Relaxed structures: P63/mmc Tb(0001) on P63mc AlN(10-10)

8 cells of Tb(0001) on 6 of AlN(10-10), with [1-100] along [1-210]; the film is strained by +2.5% and −1.5% in the plane and −0.3% along its normal. The learned potential PET-MAD placed the film on the substrate, for up to three pairs of terminations. DFT then relaxed up to 6 Å on each side of the interface, with the rest of the substrate held and the rest of the film rigid, and the same atoms of each slab alone.

The interface (Al84N84Tb40), relaxed in r2SCAN+rVV10:
208
Lattice="6.2031 0 0 0 14.9154 0 0 0 44.8" pbc="T T F"
N 3.1 3.088 7.148
N 6.202 3.088 7.148
N 3.1 8.06 7.148
N 6.202 8.06 7.148
N 3.1 13.032 7.148
N 6.202 13.032 7.148
Al 3.099 4.838 7.344
Al 6.2 4.838 7.344
Al 3.099 9.81 7.344
Al 6.2 9.81 7.344
Al 3.099 14.782 7.344
Al 6.2 14.782 7.344
Al 1.55 2.504 7.914
Al 4.652 2.504 7.914
Al 1.55 7.476 7.914
Al 4.652 7.476 7.914
Al 1.55 12.448 7.914
Al 4.652 12.448 7.914
N 1.548 0.605 7.977
N 4.65 0.605 7.977
N 1.548 5.576 7.977
N 4.65 5.576 7.977
N 1.548 10.548 7.977
N 4.65 10.548 7.977
N 1.55 3.065 9.787
N 4.651 3.065 9.787
Al 1.55 4.949 9.823
Al 4.651 4.949 9.823
N 1.55 8.037 9.787
N 4.651 8.037 9.787
Al 1.55 9.921 9.823
Al 4.651 9.921 9.823
N 1.55 13.008 9.787
N 4.651 13.008 9.787
Al 1.55 14.893 9.823
Al 4.651 14.893 9.823
N 3.1 0.586 10.673
N 6.202 0.586 10.673
Al 3.101 2.49 10.669
Al 6.202 2.49 10.669
N 3.1 5.558 10.673
N 6.202 5.558 10.673
Al 3.101 7.461 10.669
Al 6.202 7.461 10.669
N 3.1 10.53 10.673
N 6.202 10.53 10.673
Al 3.101 12.433 10.669
Al 6.202 12.433 10.669
N 0 3.066 12.468
N 3.102 3.066 12.468
Al 0 4.963 12.468
Al 3.102 4.963 12.468
N 0 8.038 12.468
N 3.102 8.038 12.468
Al 0 9.935 12.468
Al 3.102 9.935 12.468
N 0 13.01 12.468
N 3.102 13.01 12.468
Al 0 14.907 12.468
Al 3.102 14.907 12.468
N 1.551 0.58 13.363
N 4.652 0.58 13.363
Al 1.551 2.478 13.363
Al 4.652 2.478 13.363
N 1.551 5.552 13.363
N 4.652 5.552 13.363
Al 1.551 7.449 13.363
Al 4.652 7.449 13.363
N 1.551 10.524 13.363
N 4.652 10.524 13.363
Al 1.551 12.421 13.363
Al 4.652 12.421 13.363
N 1.551 3.066 15.154
N 4.652 3.066 15.154
Al 1.551 4.963 15.154
Al 4.652 4.963 15.154
N 1.551 8.038 15.154
N 4.652 8.038 15.154
Al 1.551 9.935 15.154
Al 4.652 9.935 15.154
N 1.551 13.01 15.154
N 4.652 13.01 15.154
Al 1.551 14.907 15.154
Al 4.652 14.907 15.154
N 0 0.58 16.049
N 3.102 0.58 16.049
Al 0 2.478 16.049
Al 3.102 2.478 16.049
N 0 5.552 16.049
N 3.102 5.552 16.049
Al 0 7.449 16.049
Al 3.102 7.449 16.049
N 0 10.524 16.049
N 3.102 10.524 16.049
Al 0 12.421 16.049
Al 3.102 12.421 16.049
N 0 3.066 17.84
N 3.102 3.066 17.84
Al 0 4.963 17.84
Al 3.102 4.963 17.84
N 0 8.038 17.84
N 3.102 8.038 17.84
Al 0 9.935 17.84
Al 3.102 9.935 17.84
N 0 13.01 17.84
N 3.102 13.01 17.84
Al 0 14.907 17.84
Al 3.102 14.907 17.84
N 1.551 0.58 18.735
N 4.652 0.58 18.735
Al 1.551 2.478 18.735
Al 4.652 2.478 18.735
N 1.551 5.552 18.735
N 4.652 5.552 18.735
Al 1.551 7.449 18.735
Al 4.652 7.449 18.735
N 1.551 10.524 18.735
N 4.652 10.524 18.735
Al 1.551 12.421 18.735
Al 4.652 12.421 18.735
N 1.557 3.056 20.52
N 4.645 3.056 20.519
Al 1.544 4.954 20.518
Al 4.66 4.955 20.518
N 1.552 8.038 20.529
N 4.653 8.039 20.528
Al 1.542 9.933 20.531
Al 4.66 9.934 20.531
N 1.542 13.002 20.534
N 4.658 13.002 20.535
Al 1.554 14.898 20.533
Al 4.648 14.897 20.533
N 6.202 0.587 21.413
Al 3.102 2.442 21.413
Al 6.202 2.483 21.408
N 0.001 5.513 21.43
N 3.102 5.58 21.364
Al -0.001 7.403 21.399
Al 3.104 7.472 21.445
N 0 10.526 21.45
N 3.1 10.516 21.416
Al 3.099 12.412 21.419
N 3.101 0.548 21.455
Al 6.202 12.428 21.467
Al 3.104 4.954 23.095
Al -0.001 0.062 23.205
N 6.2 3.039 23.197
N 3.101 3.062 23.173
N -0.001 7.963 23.164
Al 6.202 9.844 23.215
Al 3.099 9.96 23.205
N 3.096 12.962 23.211
Al 6.202 4.936 23.278
N 3.105 8.054 23.286
N 6.201 13.058 23.276
Al 3.1 14.86 23.274
Al 1.545 2.51 24.123
Al 4.654 2.508 24.133
N 1.6 5.476 24.109
N 4.605 5.468 24.108
Al 1.52 7.363 24.125
N 1.554 0.57 24.211
N 4.645 0.567 24.215
Al 4.688 7.357 24.151
N 1.537 10.453 24.185
N 4.66 10.452 24.176
Al 1.566 12.377 24.177
Al 4.628 12.376 24.166
Tb 3.089 4.813 25.923
Tb 3.091 9.079 26.015
Tb 6.16 14.306 26.013
Tb 6.174 10.574 26.124
Tb 3.065 1.077 26.19
Tb 0.026 3.138 26.848
Tb 0.055 6.949 26.821
Tb 3.129 12.542 26.967
Tb 3.978 6.801 29.158
Tb 1.021 1.106 29.255
Tb 4.003 3.121 29.274
Tb 1.049 4.98 29.346
Tb 1.047 8.832 29.299
Tb 4.127 10.446 29.267
Tb 0.863 12.442 29.292
Tb 4.171 14.418 29.313
Tb 3.096 1.244 32.035
Tb 6.198 3.108 32.035
Tb 3.096 4.972 32.035
Tb 6.198 6.837 32.035
Tb 3.096 8.701 32.035
Tb 6.198 10.566 32.035
Tb 3.096 12.43 32.035
Tb 6.198 14.294 32.035
Tb 0.981 1.237 34.888
Tb 4.082 3.101 34.888
Tb 0.981 4.966 34.888
Tb 4.082 6.83 34.888
Tb 0.981 8.695 34.888
Tb 4.082 10.559 34.888
Tb 0.981 12.424 34.888
Tb 4.082 14.288 34.888
Tb 3.1 1.229 37.61
Tb 6.201 3.093 37.61
Tb 3.1 4.958 37.61
Tb 6.201 6.822 37.61
Tb 3.1 8.687 37.61
Tb 6.201 10.551 37.61
Tb 3.1 12.415 37.61
Tb 6.201 14.28 37.61

The strained slab of P63/mmc Tb(0001) alone (Tb40), relaxed in r2SCAN+rVV10:
40
Lattice="6.2031 0 0 0 14.9154 0 0 0 25.6" pbc="T T F"
Tb 2.999 1.008 7.226
Tb 6.101 2.872 7.226
Tb 2.999 4.737 7.226
Tb 6.101 6.601 7.226
Tb 2.999 8.465 7.226
Tb 6.101 10.33 7.226
Tb 2.999 12.194 7.226
Tb 6.101 14.059 7.226
Tb 0.88 1.015 9.948
Tb 3.982 2.88 9.948
Tb 0.88 4.744 9.948
Tb 3.982 6.608 9.948
Tb 0.88 8.473 9.948
Tb 3.982 10.337 9.948
Tb 0.88 12.202 9.948
Tb 3.982 14.066 9.948
Tb 2.996 1.021 12.799
Tb 6.098 2.885 12.799
Tb 2.996 4.75 12.799
Tb 6.098 6.614 12.799
Tb 2.996 8.479 12.799
Tb 6.098 10.343 12.799
Tb 2.996 12.207 12.799
Tb 6.098 14.072 12.799
Tb 0.881 1.014 15.652
Tb 3.982 2.879 15.652
Tb 0.881 4.743 15.652
Tb 3.982 6.608 15.652
Tb 0.881 8.472 15.652
Tb 3.982 10.337 15.652
Tb 0.881 12.201 15.652
Tb 3.982 14.065 15.652
Tb 3 1.006 18.374
Tb 6.101 2.871 18.374
Tb 3 4.735 18.374
Tb 6.101 6.6 18.374
Tb 3 8.464 18.374
Tb 6.101 10.328 18.374
Tb 3 12.193 18.374
Tb 6.101 14.057 18.374
